Relaxed point defects in Sr2ZnWO6 (P21/c)

Each is one defect in a periodic cell, named by the atoms that it adds and removes. Nearby atoms may have rearranged, and its site needn't be the most stable one. Unless it was free, the lattice is the bulk crystal's, which may come from another functional.

Li in place of one Zn atom (LiO48Sr16W8Zn7, charge +1), loosely relaxed in r2SCAN:
80
Lattice="0 -11.2128 0 5.6203 -5.6064 -7.9214 5.6327 -5.6064 7.9232" pbc="T T T"
O 4.775 -4.899 -6.672
Sr 5.575 -8.532 -5.976
Sr 5.642 -13.95 -5.945
O 5.399 -11.19 -5.832
O 6.792 -6.939 -4.463
O 6.948 -15.562 -4.436
O 6.91 -12.604 -4.082
O 7.071 -9.88 -4.12
O 4.212 -6.725 -4.074
Zn 8.429 -14.015 -3.939
W 5.649 -11.18 -3.931
Zn 2.805 -2.826 -3.918
W 5.673 -16.782 -3.798
O 4.399 -9.723 -3.784
O 4.433 -15.362 -3.688
O 4.212 -12.419 -3.727
O 6.063 -16.974 -2.061
Sr 2.813 -11.112 -1.971
O 5.91 -11.143 -2.028
Sr 8.623 -16.773 -1.877
O 8.055 -14.232 -1.927
Sr 5.558 -13.829 -1.916
Sr 8.495 -11.132 -1.942
O 2.656 -8.367 -1.936
Sr 5.628 -8.446 -1.93
Sr 2.747 -5.554 -1.94
O 2.525 -2.823 -1.897
O 8.306 -8.506 -1.807
O 4.28 -15.251 -0.263
O 9.63 -12.691 -0.313
O 4.117 -6.925 -0.261
O 9.874 -15.326 -0.171
O 4.017 -12.531 -0.211
O 9.729 -18.25 -0.116
Li 0.16 -11.308 -0.134
O 4.367 -9.593 -0.118
O 10.007 -20.948 0.028
W 8.408 -14.063 -0.038
Zn 5.611 -11.222 0.027
W 2.859 -8.388 0.007
Zn 0.025 -5.617 0.025
W 2.798 -2.797 0.011
O 1.706 -9.853 0.083
W 8.369 -8.363 0.112
Zn 5.577 -5.573 0.092
O 7.193 -15.574 0.225
O 6.937 -12.839 0.15
O 7.271 -9.902 0.221
O 6.959 -7.197 0.221
O 1.402 -7.148 0.154
O 1.591 -4.284 0.184
O 1.354 -1.609 0.264
O 3.155 -14.057 1.889
O 8.646 -14.026 1.88
Sr 2.833 -11.292 1.922
O 3.087 -8.296 1.902
O 8.688 -19.566 1.962
Sr 8.446 -16.837 2.048
Sr 5.672 -14.165 1.997
Sr 8.272 -11.383 2.007
Sr 2.804 -5.643 2.01
O 5.398 -11.219 2.07
Sr 5.59 -8.488 2.065
O 5.318 -5.607 2.101
O 7.098 -15.607 3.789
O 6.811 -12.726 3.821
O 7.062 -10.024 3.821
O 6.878 -7.082 3.757
Zn 2.873 -14.044 3.943
Zn 8.434 -14.032 3.953
W 5.595 -11.253 3.977
W 5.639 -5.64 4.013
O 4.097 -12.447 4.131
O 4.362 -9.777 4.14
O 4.415 -15.378 4.197
O 4.189 -6.882 4.227
O 5.934 -16.868 5.865
O 5.817 -11.279 5.878
Sr 5.684 -14.027 6.005
Sr 5.619 -8.343 5.981

Li in place of one Zn atom (LiO48Sr16W8Zn7, charge +3, atomic moments summing to 1.7 μB), loosely relaxed in r2SCAN:
80
Lattice="0 -11.2128 0 5.6203 -5.6064 -7.9214 5.6327 -5.6064 7.9232" pbc="T T T"
O 6.239 -6.406 -6.845
Sr 5.67 -13.975 -5.995
O 5.476 -5.61 -6.048
O 5.508 -11.219 -5.841
Sr 5.605 -8.592 -5.702
O 6.977 -15.508 -4.325
O 7.017 -18.165 -4.224
O 6.929 -12.665 -4.04
O 7.031 -9.958 -3.991
Zn 2.832 -8.449 -3.976
O 4.371 -15.536 -3.893
O 4.219 -12.556 -3.851
W 5.63 -11.284 -3.919
O 4.383 -6.951 -3.891
W 5.745 -16.853 -3.805
O 4.34 -9.859 -3.814
Sr 2.804 -5.759 -2.091
Sr 8.621 -16.897 -1.954
O 6.025 -16.776 -2.024
Sr 5.687 -14.01 -2.03
O 5.748 -11.325 -2
Sr 2.857 -11.14 -2.03
Sr 8.437 -11.131 -2.034
O 8.199 -14.247 -1.9
Sr 5.639 -8.518 -1.911
O 2.673 -8.379 -1.937
O 8.157 -8.262 -1.91
O 2.512 -2.686 -1.898
O 9.789 -20.95 -0.354
O 4.085 -4.23 -0.357
O 9.542 -12.593 -0.262
O 4.309 -7.079 -0.268
O 9.904 -18.313 -0.149
O 4.181 -9.749 -0.115
W 8.517 -19.639 -0.03
O 9.664 -15.464 -0.049
W 8.474 -14.041 -0.013
O 3.629 -12.473 -0.023
Zn 5.618 -11.231 0.016
W 2.856 -8.364 -0.009
Zn 0.046 -5.593 0.01
W 2.864 -2.945 -0.042
O 6.789 -12.952 0.084
O 7.126 -9.79 0.101
O 1.439 -9.578 0.095
O 1.658 -6.835 0.104
Zn 5.676 -5.692 0.105
O 1.15 -3.658 0.103
O 6.886 -15.298 0.244
O 7.197 -18.213 0.265
O 3.013 -3.005 1.85
O 8.751 -19.738 1.862
O 8.631 -13.945 1.883
Sr 5.675 -8.429 1.916
O 3.079 -8.307 1.882
Sr 8.469 -16.883 2.026
O 5.525 -11.277 2.025
Sr 8.4 -11.214 1.962
Sr 2.954 -11.138 2.031
Sr 2.827 -5.706 2.13
O 5.302 -5.556 2.079
Sr 5.661 -14.087 2.16
O 6.913 -7.048 3.647
O 7.056 -15.558 3.795
O 7.064 -9.919 3.778
O 7.003 -12.596 3.878
W 5.681 -11.213 3.949
Zn 8.451 -8.439 3.931
Zn 2.865 -14.043 3.974
O 4.343 -9.842 4.002
Zn 2.847 -8.437 3.967
W 5.66 -5.659 3.986
O 4.302 -12.543 4.065
O 4.378 -15.43 4.234
O 4.207 -6.907 4.178
O 5.996 -16.988 5.837
Sr 5.703 -14.012 5.935
O 5.817 -11.132 5.861
Sr 5.604 -8.404 5.854
Li 5.57 -16.56 7.594

Li in place of one Zn atom (LiO48Sr16W8Zn7, charge +2, atomic moments summing to 0.8 μB), loosely relaxed in r2SCAN:
80
Lattice="0 -11.2128 0 5.6203 -5.6064 -7.9214 5.6327 -5.6064 7.9232" pbc="T T T"
Sr 5.579 -8.549 -5.974
Sr 5.643 -13.874 -5.868
O 5.42 -11.227 -5.841
O 6.929 -15.574 -4.483
O 6.822 -6.959 -4.423
O 7.044 -9.887 -4.122
O 4.249 -6.76 -4.085
O 6.93 -12.592 -4.041
Zn 8.421 -14.017 -3.933
W 5.642 -11.174 -3.927
Zn 2.795 -2.807 -3.922
W 5.692 -16.8 -3.794
O 4.421 -15.4 -3.786
O 4.235 -12.47 -3.767
O 4.36 -9.76 -3.826
O 6.044 -16.933 -2.043
Sr 8.441 -11.187 -1.988
Sr 2.848 -11.138 -1.99
O 5.846 -11.145 -2.027
Sr 5.55 -8.431 -1.952
Sr 8.625 -16.759 -1.891
O 8.087 -14.197 -1.912
Sr 5.554 -13.835 -1.908
O 2.718 -8.387 -1.926
Sr 2.735 -5.535 -1.918
O 2.544 -2.783 -1.888
O 8.219 -8.458 -1.825
O 4.282 -15.243 -0.274
O 9.626 -12.653 -0.247
O 4.017 -12.527 -0.167
Li 0.367 -11.342 -0.201
O 4.077 -6.904 -0.215
O 10.093 -20.886 -0.077
O 9.711 -18.303 -0.126
O 9.869 -15.318 -0.147
O 4.4 -9.567 -0.061
W 8.399 -14.05 -0.01
Zn 5.617 -11.213 0.036
W 2.85 -8.399 0.025
Zn 0.019 -5.621 0.028
W 2.805 -2.801 0.026
O 1.734 -9.899 0.086
W 8.288 -8.333 0.084
O 1.364 -7.198 0.127
Zn 5.555 -5.547 0.109
O 7.202 -15.572 0.226
O 6.919 -12.844 0.154
O 7.38 -9.977 0.169
O 1.595 -4.294 0.163
O 6.891 -7.203 0.257
O 1.358 -1.625 0.308
O 10.37 -10.518 0.957
O 8.694 -19.647 1.917
O 3.155 -14.095 1.902
O 8.627 -14.012 1.9
Sr 2.874 -11.301 1.944
O 3.04 -8.294 1.919
Sr 5.663 -14.142 2.012
Sr 2.805 -5.636 2.005
Sr 8.436 -16.801 2.081
Sr 8.23 -11.376 2.066
O 5.455 -11.204 2.087
Sr 5.542 -8.458 2.115
O 5.316 -5.568 2.111
O 6.925 -7.033 3.715
O 7.054 -15.552 3.82
O 6.855 -12.679 3.857
O 7.04 -9.976 3.868
Zn 2.853 -14.042 3.964
Zn 8.433 -14.022 3.957
W 5.594 -11.229 3.998
W 5.637 -5.633 4.019
O 4.147 -12.48 4.122
O 4.32 -9.805 4.136
O 4.232 -6.928 4.207
O 4.369 -15.424 4.256
O 5.96 -16.915 5.864
Sr 5.741 -13.988 5.921
O 5.795 -11.271 5.898
Sr 5.622 -8.343 6.004

Li in place of one Zn atom (LiO120Sr40W20Zn19, charge -1), relaxed in r2SCAN:
200
Lattice="5.6203 -11.2128 -7.9214 5.6327 -11.2128 7.9232 -11.2468 -5.6064 7.9205" pbc="T T T"
Li 5.618 -11.21 -7.919
O 5.35 -11.188 -5.832
O 7.095 -15.604 -4.18
O 1.208 -12.691 -4.186
Zn 2.807 -14.017 -3.96
W 5.622 -11.218 -3.97
Zn 2.81 -8.409 -3.961
O 4.409 -15.342 -3.737
O 4.147 -12.433 -3.737
O 4.414 -9.736 -3.737
O 5.922 -16.852 -2.067
O 0.304 -11.244 -2.07
Sr 2.829 -16.724 -1.985
Sr -0.023 -13.913 -1.974
Sr 5.612 -13.913 -1.975
Sr 2.834 -11.117 -1.984
Sr -0.021 -8.309 -1.978
O 2.507 -14.059 -1.895
O 2.505 -8.452 -1.897
O 9.888 -20.831 -0.194
O 4.022 -18.147 -0.22
O -1.332 -15.232 -0.219
O 4.286 -15.241 -0.219
O -1.59 -12.537 -0.216
O 4.023 -12.55 -0.219
O -1.341 -9.625 -0.216
O 4.275 -9.63 -0.216
O -1.605 -6.933 -0.223
W 8.454 -19.629 0.003
Zn -0.005 -16.824 0.001
Zn 5.631 -16.823 0.005
W -2.819 -14.031 0.004
W 2.813 -14.024 0.001
Zn -0.003 -11.219 0.001
Zn 5.626 -11.215 0.002
W -2.814 -8.411 0
W 2.806 -8.412 0.001
Zn -0.003 -5.604 0
O 7.218 -21.091 0.23
O 1.343 -18.408 0.224
O 6.965 -18.395 0.216
O -4.008 -15.475 0.205
O 1.601 -15.499 0.224
O 7.23 -15.488 0.227
O -4.277 -12.793 0.221
O 1.347 -12.802 0.221
O 1.598 -9.891 0.224
O 1.337 -7.195 0.216
O 1.603 -4.291 0.226
O -2.511 -19.591 1.898
O 3.12 -19.589 1.898
O 8.737 -19.569 1.906
Sr -5.607 -14.158 1.944
O -2.505 -13.979 1.901
O 3.115 -13.991 1.898
O -2.511 -8.374 1.898
O 3.109 -8.368 1.896
O -2.524 -2.786 1.902
Sr 8.459 -22.521 1.963
Sr 0.013 -19.729 1.972
Sr 5.652 -19.715 1.972
Sr -2.865 -16.924 1.966
Sr 2.796 -16.92 1.987
Sr 8.423 -16.924 1.983
Sr 0.017 -14.117 1.974
Sr 5.644 -14.106 1.98
Sr -2.825 -11.321 1.979
Sr 2.809 -11.312 1.988
Sr 0.018 -8.508 1.978
Sr -2.835 -5.697 1.978
Sr 2.802 -5.703 1.983
Sr 0.012 -2.874 1.96
O 5.323 -22.385 2.062
O -0.318 -16.786 2.064
O 5.32 -16.777 2.072
O -5.927 -11.176 2.062
O -0.298 -11.172 2.07
O 5.335 -11.179 2.051
O -0.305 -5.567 2.063
O 1.473 -21.21 3.747
O 7.108 -21.212 3.732
O 1.208 -18.298 3.734
O 6.833 -18.298 3.743
O 1.474 -15.61 3.742
O 7.105 -15.605 3.739
O -4.421 -12.704 3.727
O 1.211 -12.695 3.735
O -4.147 -10.006 3.743
O 1.478 -9.995 3.742
O -4.417 -7.088 3.742
O 1.211 -7.083 3.741
O -4.157 -4.395 3.747
O -4.416 -18.313 3.762
O -4.141 -15.611 3.765
W 0.005 -22.434 3.968
W 5.637 -22.424 3.954
Zn -2.81 -19.626 3.961
Zn 2.816 -19.622 3.962
W -0.007 -16.82 3.957
W 5.63 -16.811 3.97
Zn -2.81 -14.017 3.96
Zn 2.816 -14.017 3.964
W -5.624 -11.223 3.954
W 0.012 -11.215 3.966
Zn -2.81 -8.412 3.962
Zn 2.815 -8.408 3.963
W -5.631 -5.61 3.97
W 0.001 -5.601 3.956
O 4.163 -23.64 4.177
O -1.205 -20.952 4.183
O 4.422 -20.947 4.183
O -1.473 -18.039 4.181
O 4.152 -18.029 4.18
O -1.205 -15.339 4.189
O 4.427 -15.331 4.198
O -7.099 -12.429 4.185
O -1.468 -12.425 4.182
O 4.148 -12.425 4.161
O -6.827 -9.737 4.18
O -1.203 -9.736 4.19
O 4.419 -9.722 4.16
O -7.102 -6.823 4.192
O -1.468 -6.825 4.178
O 0.31 -22.468 5.861
Sr -2.796 -22.331 5.941
Sr 2.841 -22.338 5.946
Sr -0.013 -19.526 5.945
O -5.33 -16.858 5.872
O 0.304 -16.863 5.854
O 5.933 -16.86 5.862
Sr -2.804 -16.722 5.936
Sr 2.831 -16.713 5.945
Sr -5.638 -13.929 5.944
Sr -0.012 -13.918 5.95
O -5.315 -11.258 5.852
O 0.323 -11.249 5.86
Sr -8.418 -11.111 5.942
Sr -2.79 -11.114 5.937
O -5.317 -5.65 5.862
O 2.531 -25.25 6.022
Sr -0.005 -25.163 5.964
O -3.104 -19.666 6.028
O 2.517 -19.661 6.026
O 2.51 -14.056 6.023
O -3.109 -14.043 6.027
Sr 5.612 -13.874 5.982
Sr 2.87 -11.111 5.958
O -8.732 -8.466 6.018
O -3.114 -8.446 6.026
O 2.517 -8.444 6.026
Sr -5.647 -8.32 5.952
Sr -0.007 -8.307 5.952
Sr -8.452 -5.514 5.961
O -1.598 -23.745 7.698
O -1.331 -20.841 7.708
O -1.592 -18.143 7.7
O -1.342 -15.233 7.704
O 4.283 -15.241 7.703
O 4.013 -12.559 7.719
O -7.225 -12.547 7.696
O -1.595 -12.536 7.7
O -6.958 -9.64 7.708
O -1.337 -9.627 7.7
O -7.213 -6.944 7.694
Zn 0.009 -22.431 7.924
W -2.801 -19.623 7.923
Zn 0.008 -16.816 7.923
W -2.808 -14.011 7.924
W 2.825 -14.004 7.92
Zn -5.626 -11.212 7.919
Zn 0.011 -11.211 7.923
W -8.448 -8.407 7.921
W -2.807 -8.411 7.923
O 1.61 -21.101 8.146
O -4.27 -18.405 8.14
O 1.347 -18.41 8.14
O -4.018 -15.485 8.143
O 1.596 -15.498 8.14
O -4.28 -12.794 8.144
O 1.337 -12.804 8.143
O -4.017 -9.888 8.144
O -9.882 -7.205 8.118
O -2.5 -19.583 9.821
O -2.501 -13.975 9.819
Sr 0.027 -19.726 9.902
Sr -2.828 -16.918 9.908
Sr -5.607 -14.122 9.899
Sr 0.029 -14.122 9.898
Sr -2.823 -11.311 9.91
O -0.298 -16.791 9.994
O -5.916 -11.183 9.991
O -4.408 -18.298 11.662
O -4.142 -15.6 11.659
O -4.404 -12.693 11.662
Zn -2.805 -19.625 11.885
W -5.616 -16.815 11.893
Zn -2.801 -14.017 11.884
O -1.203 -15.344 12.11
O -7.089 -12.431 12.105
O -5.342 -16.843 13.755

Li in place of one Zn atom (LiO48Sr16W8Zn7, charge +2, atomic moments summing to 0.8 μB), loosely relaxed in HSE06:
80
Lattice="0 -11.2128 0 5.6203 -5.6064 -7.9214 5.6327 -5.6064 7.9232" pbc="T T T"
Sr 5.578 -8.544 -5.967
Sr 5.633 -13.848 -5.844
O 5.413 -11.223 -5.832
O 6.911 -15.587 -4.514
O 6.828 -6.955 -4.415
O 7.042 -9.894 -4.116
O 4.263 -6.749 -4.11
O 6.924 -12.584 -4.042
Zn 8.418 -14.019 -3.929
W 5.643 -11.17 -3.927
Zn 2.792 -2.805 -3.924
W 5.697 -16.8 -3.786
O 4.435 -15.4 -3.752
O 4.239 -12.459 -3.772
O 4.371 -9.757 -3.818
O 6.057 -16.945 -2.05
Sr 8.427 -11.179 -2.001
Sr 2.852 -11.131 -1.993
O 5.845 -11.141 -2.033
Sr 8.629 -16.76 -1.871
O 8.057 -14.223 -1.91
Sr 5.553 -13.832 -1.906
O 2.716 -8.392 -1.919
Sr 5.547 -8.423 -1.939
Sr 2.739 -5.529 -1.913
O 2.53 -2.778 -1.877
O 8.21 -8.466 -1.812
O 4.279 -15.228 -0.281
O 9.598 -12.676 -0.294
O 9.867 -15.315 -0.154
O 4 -12.522 -0.174
Li 0.39 -11.343 -0.211
O 4.057 -6.895 -0.222
O 10.094 -20.916 -0.079
O 9.697 -18.308 -0.132
O 4.408 -9.542 -0.055
W 8.394 -14.056 -0.022
Zn 5.612 -11.21 0.041
W 2.851 -8.398 0.026
Zn 0.021 -5.623 0.03
W 2.805 -2.797 0.027
O 1.763 -9.904 0.085
W 8.283 -8.335 0.087
O 1.357 -7.215 0.131
Zn 5.549 -5.544 0.113
O 7.212 -15.586 0.233
O 6.913 -12.862 0.156
O 7.401 -9.988 0.168
O 1.615 -4.297 0.168
O 6.881 -7.231 0.269
O 1.354 -1.637 0.316
O 10.365 -10.496 0.932
O 8.707 -19.651 1.909
O 3.169 -14.095 1.893
O 8.632 -14.015 1.882
Sr 2.868 -11.315 1.947
O 3.044 -8.281 1.912
Sr 5.674 -14.147 2.011
Sr 2.808 -5.631 2.004
Sr 8.436 -16.801 2.077
Sr 8.223 -11.366 2.066
O 5.449 -11.201 2.095
Sr 5.529 -8.452 2.126
O 5.3 -5.555 2.126
O 6.916 -7.024 3.694
O 7.05 -15.556 3.817
O 6.849 -12.677 3.851
O 7.033 -9.98 3.868
Zn 2.86 -14.039 3.968
Zn 8.436 -14.017 3.954
W 5.595 -11.228 3.997
W 5.638 -5.633 4.024
O 4.159 -12.475 4.138
O 4.326 -9.808 4.14
O 4.239 -6.923 4.214
O 4.378 -15.428 4.274
O 5.987 -16.929 5.857
Sr 5.749 -13.976 5.91
O 5.802 -11.268 5.89
Sr 5.617 -8.342 6.008

Li in place of one Zn atom (LiO48Sr16W8Zn7, charge +1), loosely relaxed in HSE06:
80
Lattice="0 -11.2128 0 5.6203 -5.6064 -7.9214 5.6327 -5.6064 7.9232" pbc="T T T"
O 4.76 -4.883 -6.701
Sr 5.642 -13.951 -5.955
Sr 5.581 -8.539 -5.974
O 5.392 -11.186 -5.827
O 6.939 -15.574 -4.451
O 6.78 -6.948 -4.457
O 6.896 -12.607 -4.092
O 7.073 -9.897 -4.125
O 4.218 -6.712 -4.064
Zn 8.426 -14.015 -3.939
W 5.649 -11.182 -3.932
Zn 2.804 -2.823 -3.919
W 5.683 -16.788 -3.789
O 4.409 -9.722 -3.778
O 4.454 -15.366 -3.681
O 4.208 -12.411 -3.724
O 6.077 -16.988 -2.065
O 5.914 -11.153 -2.035
Sr 2.817 -11.107 -1.977
Sr 8.633 -16.761 -1.871
O 8.047 -14.24 -1.915
Sr 5.557 -13.814 -1.908
Sr 8.493 -11.123 -1.941
Sr 5.621 -8.458 -1.923
O 2.656 -8.37 -1.93
Sr 2.741 -5.542 -1.928
O 2.513 -2.817 -1.89
O 8.298 -8.515 -1.801
O 4.276 -15.233 -0.275
O 9.613 -12.696 -0.33
O 4.104 -6.92 -0.266
O 9.874 -15.317 -0.175
O 4 -12.524 -0.212
O 9.714 -18.254 -0.125
Li 0.164 -11.31 -0.141
O 4.372 -9.58 -0.121
O 10.013 -20.942 0.007
W 8.407 -14.062 -0.034
Zn 5.611 -11.222 0.029
W 2.861 -8.39 0.005
Zn 0.023 -5.619 0.028
W 2.796 -2.793 0.011
O 1.725 -9.855 0.087
W 8.359 -8.361 0.109
Zn 5.569 -5.562 0.097
O 7.206 -15.575 0.237
O 6.935 -12.851 0.158
O 7.285 -9.909 0.23
O 1.405 -7.16 0.156
O 6.953 -7.206 0.231
O 1.604 -4.285 0.186
O 1.357 -1.617 0.27
O 8.693 -19.569 1.949
O 3.169 -14.057 1.877
O 8.655 -14.017 1.874
Sr 2.824 -11.307 1.931
O 3.094 -8.293 1.893
Sr 5.674 -14.171 1.996
Sr 8.272 -11.386 2.004
Sr 2.806 -5.649 2.011
Sr 8.447 -16.838 2.052
O 5.388 -11.216 2.081
Sr 5.584 -8.493 2.069
O 5.31 -5.6 2.109
O 6.865 -7.081 3.744
O 7.095 -15.616 3.783
O 6.804 -12.722 3.815
O 7.062 -10.031 3.822
Zn 2.875 -14.044 3.941
Zn 8.434 -14.03 3.953
W 5.597 -11.249 3.98
W 5.637 -5.641 4.014
O 4.106 -12.437 4.144
O 4.372 -9.775 4.147
O 4.428 -15.379 4.206
O 4.189 -6.871 4.231
O 5.945 -16.873 5.858
O 5.824 -11.28 5.875
Sr 5.687 -14.022 6.003
Sr 5.616 -8.333 5.98

Li in place of one Zn atom (LiO48Sr16W8Zn7, charge -1), loosely relaxed in HSE06:
80
Lattice="0 -11.2128 0 5.6203 -5.6064 -7.9214 5.6327 -5.6064 7.9232" pbc="T T T"
Li 5.619 -16.814 -7.92
Sr 5.64 -14.17 -5.982
Sr 5.64 -8.5 -5.964
O 5.3 -11.157 -5.85
O 5.348 -5.574 -5.832
O 7.127 -15.638 -4.165
O 6.792 -12.713 -4.213
O 7.112 -10.03 -4.194
O 6.813 -7.111 -4.172
W 5.624 -11.214 -3.963
W 5.626 -5.611 -3.977
O 4.447 -15.331 -3.744
O 4.134 -12.396 -3.725
O 4.445 -9.726 -3.718
O 4.137 -6.798 -3.747
O 5.927 -16.865 -2.07
O 5.966 -11.266 -2.079
Sr 8.445 -16.699 -1.977
Sr 5.6 -13.913 -1.972
Sr 2.795 -11.103 -1.97
Sr 8.494 -11.101 -1.963
Sr 5.605 -8.282 -1.967
Sr 2.843 -5.501 -1.975
O 8.121 -14.046 -1.892
O 8.126 -8.467 -1.886
O 2.508 -8.437 -1.898
O 2.508 -2.864 -1.901
O 9.899 -20.811 -0.197
O 9.628 -18.138 -0.231
O 4.295 -15.221 -0.218
O 9.918 -15.221 -0.233
O 9.62 -12.552 -0.212
O 4.016 -12.54 -0.246
O 4.298 -9.611 -0.234
O 4.008 -6.929 -0.221
W 8.448 -14.002 -0.002
Zn 5.628 -11.214 0.001
W 2.808 -8.426 0
W 8.451 -8.422 0.001
Zn 5.627 -5.606 -0.001
W 2.804 -2.797 -0.005
O 7.25 -15.5 0.218
O 6.957 -12.82 0.233
O 1.634 -9.875 0.209
O 7.237 -9.89 0.245
O 1.338 -7.209 0.229
O 6.963 -7.208 0.219
O 1.625 -4.294 0.229
O 1.356 -1.62 0.194
O 8.746 -19.565 1.899
O 3.125 -13.964 1.884
O 8.751 -13.993 1.894
O 3.133 -8.38 1.891
Sr 8.413 -16.926 1.971
Sr 5.646 -14.143 1.965
Sr 2.76 -11.327 1.959
Sr 8.463 -11.323 1.968
Sr 5.654 -8.514 1.971
Sr 2.812 -5.726 1.973
O 5.287 -11.165 2.077
O 5.33 -5.568 2.069
O 7.117 -15.628 3.74
O 6.811 -12.703 3.717
O 7.122 -10.035 3.724
O 6.811 -7.097 3.746
W 5.631 -16.816 3.975
Zn 8.444 -14.015 3.958
W 5.63 -11.213 3.96
Zn 2.817 -8.41 3.96
Zn 8.444 -8.411 3.959
Zn 2.818 -2.804 3.959
O 4.44 -15.322 4.167
O 4.144 -12.401 4.192
O 4.465 -9.716 4.216
O 4.132 -6.793 4.167
O 5.91 -16.847 5.829
O 5.955 -11.279 5.848
Sr 5.618 -13.934 5.961
Sr 5.614 -8.254 5.982
Zn 5.634 -11.214 7.919

Li in place of one Zn atom (LiO48Sr16W8Zn7, atomic moments summing to 0.8 μB), loosely relaxed in HSE06:
80
Lattice="0 -11.2128 0 5.6203 -5.6064 -7.9214 5.6327 -5.6064 7.9232" pbc="T T T"
Zn 5.621 -11.221 -7.918
Sr 5.636 -14.08 -5.996
Sr 5.627 -8.596 -6.009
O 5.312 -11.193 -5.847
O 5.231 -5.435 -5.822
O 6.799 -7.085 -4.368
O 7.146 -15.668 -4.157
O 6.821 -12.703 -4.187
O 7.087 -10.006 -4.186
O 4.468 -15.385 -3.984
W 5.627 -11.228 -3.958
Zn 2.82 -8.414 -3.956
W 5.709 -16.877 -3.857
O 4.166 -12.449 -3.719
O 4.415 -9.764 -3.737
O 4.214 -6.824 -3.685
O 5.95 -11.249 -2.072
O 5.964 -16.827 -2.045
Sr 5.602 -13.888 -1.951
Sr 2.797 -11.122 -1.976
Sr 8.491 -11.099 -1.963
Sr 8.54 -16.69 -1.933
O 8.126 -14.058 -1.883
O 2.529 -8.451 -1.893
Sr 5.587 -8.396 -1.905
O 8.103 -8.378 -1.92
Sr 2.775 -5.559 -1.934
O 2.552 -2.896 -1.911
O 9.867 -20.805 -0.252
O 9.649 -18.138 -0.203
O 4.299 -15.248 -0.234
O 9.921 -15.214 -0.207
O 4.022 -12.555 -0.243
O 9.623 -12.544 -0.192
O 4.265 -9.657 -0.199
O 4.04 -6.962 -0.225
W 8.439 -19.614 -0.017
W 8.444 -13.993 0.005
Zn 5.626 -11.223 0.003
W 2.801 -8.433 0.01
W 2.816 -2.811 0.002
Zn 5.624 -5.61 0.057
O 7.253 -15.495 0.237
O 6.948 -12.816 0.22
O 1.594 -9.856 0.222
O 7.219 -9.869 0.187
O 1.368 -7.176 0.201
O 6.956 -7.183 0.201
O 1.621 -4.3 0.213
O 1.366 -1.621 0.21
O 8.708 -19.567 1.877
O 3.15 -14.011 1.877
O 8.742 -13.963 1.906
Sr 2.825 -11.314 1.937
O 3.118 -8.376 1.897
Sr 8.405 -16.923 1.982
Sr 5.668 -14.147 1.982
Sr 8.365 -11.309 1.966
Sr 5.649 -8.487 1.972
Sr 2.815 -5.716 1.99
O 5.34 -11.159 2.07
O 5.325 -5.573 2.087
O 7.101 -15.614 3.749
O 6.832 -12.688 3.751
O 7.117 -10.022 3.756
O 6.825 -7.085 3.754
Zn 8.416 -8.405 3.947
Zn 2.842 -14.035 3.952
W 5.626 -11.208 3.958
Zn 2.827 -8.41 3.972
W 5.63 -5.606 3.99
O 4.134 -12.395 4.139
O 4.431 -15.332 4.19
O 4.465 -9.712 4.203
O 4.146 -6.805 4.182
O 5.918 -16.853 5.841
O 5.899 -11.284 5.853
Sr 5.634 -13.944 5.954
Sr 5.63 -8.262 5.985
Li 5.619 -16.772 7.824

Li in place of one Zn atom (LiO48Sr16W8Zn7, charge +3, atomic moments summing to 1.7 μB), loosely relaxed in HSE06:
80
Lattice="0 -11.2128 0 5.6203 -5.6064 -7.9214 5.6327 -5.6064 7.9232" pbc="T T T"
O 6.208 -6.381 -6.828
O 5.444 -5.624 -6.066
Sr 5.663 -13.97 -5.987
O 5.509 -11.217 -5.829
Sr 5.618 -8.589 -5.696
O 6.967 -15.516 -4.328
O 7.01 -18.159 -4.241
O 6.927 -12.665 -4.047
O 7.03 -9.968 -3.981
Zn 2.838 -8.45 -3.98
O 4.373 -15.546 -3.883
O 4.226 -12.553 -3.853
W 5.631 -11.29 -3.917
O 4.39 -6.953 -3.881
W 5.744 -16.852 -3.801
O 4.356 -9.864 -3.798
Sr 2.812 -5.778 -2.089
O 6.035 -16.798 -2.032
Sr 5.716 -14.026 -2.034
O 5.762 -11.336 -2.005
Sr 2.854 -11.141 -2.027
Sr 8.453 -11.107 -2.043
Sr 8.626 -16.893 -1.947
O 8.203 -14.253 -1.897
Sr 5.633 -8.518 -1.908
O 2.651 -8.385 -1.928
O 8.139 -8.256 -1.901
O 2.521 -2.685 -1.892
O 9.782 -20.933 -0.366
O 4.078 -4.232 -0.362
O 9.533 -12.577 -0.284
O 4.291 -7.098 -0.28
O 9.898 -18.318 -0.156
O 9.648 -15.471 -0.052
O 4.16 -9.751 -0.122
W 8.511 -19.632 -0.027
W 8.489 -14.029 -0.021
O 3.601 -12.474 -0.014
Zn 5.607 -11.219 0.015
W 2.849 -8.369 -0.009
Zn 0.05 -5.591 0.011
W 2.865 -2.952 -0.043
O 6.78 -13.027 0.09
O 7.126 -9.777 0.105
O 1.43 -9.574 0.104
O 1.655 -6.845 0.11
Zn 5.652 -5.708 0.108
O 1.145 -3.628 0.096
O 7.209 -18.208 0.268
O 6.885 -15.252 0.251
O 3.023 -3.025 1.839
O 8.754 -19.735 1.856
O 8.663 -13.924 1.867
Sr 5.677 -8.432 1.914
O 3.083 -8.316 1.874
Sr 8.487 -16.891 2.033
O 5.53 -11.273 2.03
Sr 8.399 -11.2 1.974
Sr 2.957 -11.134 2.041
Sr 2.825 -5.713 2.131
O 5.297 -5.556 2.091
Sr 5.665 -14.083 2.173
O 6.903 -7.049 3.639
O 7.061 -15.567 3.784
O 7.057 -9.921 3.783
O 7.007 -12.583 3.873
W 5.678 -11.214 3.948
Zn 8.457 -8.439 3.934
Zn 2.863 -14.039 3.976
O 4.348 -9.85 4.006
Zn 2.853 -8.436 3.968
W 5.664 -5.653 3.987
O 4.312 -12.543 4.065
O 4.396 -15.425 4.24
O 4.213 -6.889 4.178
O 6.01 -16.983 5.829
Sr 5.629 -8.403 5.844
Sr 5.7 -14.005 5.941
O 5.83 -11.142 5.85
Li 5.557 -16.547 7.579
